Relaxed crystal structures

Fe4Al3Si (P4/mmm), relaxed in r2SCAN:
{"group": "P4/mmm", "cell": {"a": 2.743, "c": 12.611}, "sites": [["Fe", "2g", 0, 0, 0.1407], ["Fe", "2g", 0, 0, 0.3947], ["Al", "1c", 0.5, 0.5, 0], ["Al", "2h", 0.5, 0.5, 0.2784], ["Si", "1d", 0.5, 0.5, 0.5]]}

Fe2Ni9Sb (P4/mmm), relaxed in r2SCAN:
{"group": "P4/mmm", "cell": {"a": 3.587, "c": 10.686}, "sites": [["Fe", "2g", 0, 0, 0.3405], ["Ni", "1c", 0.5, 0.5, 0], ["Ni", "2e", 0, 0.5, 0.5], ["Ni", "2h", 0.5, 0.5, 0.3387], ["Ni", "4i", 0, 0.5, 0.1803], ["Sb", "1a", 0, 0, 0]]}

MnFeAl4 (P4/mmm), relaxed in r2SCAN:
{"group": "P4/mmm", "cell": {"a": 3.03, "c": 8.708}, "sites": [["Mn", "1a", 0, 0, 0], ["Fe", "1d", 0.5, 0.5, 0.5], ["Al", "2g", 0, 0, 0.3519], ["Al", "2h", 0.5, 0.5, 0.1649]]}

Fe2Co3Ge (P-3m1), relaxed in r2SCAN:
{"group": "P-3m1", "cell": {"a": 4.025, "c": 4.957}, "sites": [["Ge", "1a", 0, 0, 0], ["Co", "1b", 0, 0, 0.5], ["Fe", "2d", "1/3", "2/3", 0.3314], ["Co", "2d", "1/3", "2/3", 0.8271]]}

Fe4Al3Si (I4/mmm), relaxed in r2SCAN:
{"group": "I4/mmm", "cell": {"a": 5.838, "c": 5.51}, "sites": [["Fe", "8f", 0.25, 0.25, 0.25], ["Al", "2a", 0, 0, 0], ["Al", "4c", 0, 0.5, 0], ["Si", "2b", 0, 0, 0.5]]}

Fe2Ni9Sb (P-3m1), relaxed in r2SCAN:
{"group": "P-3m1", "cell": {"a": 5.068, "c": 6.189}, "sites": [["Sb", "1a", 0, 0, 0], ["Fe", "2d", "1/3", "2/3", 0.664], ["Ni", "3e", 0.5, 0, 0], ["Ni", "6i", 0.1706, 0.8294, 0.3415]]}
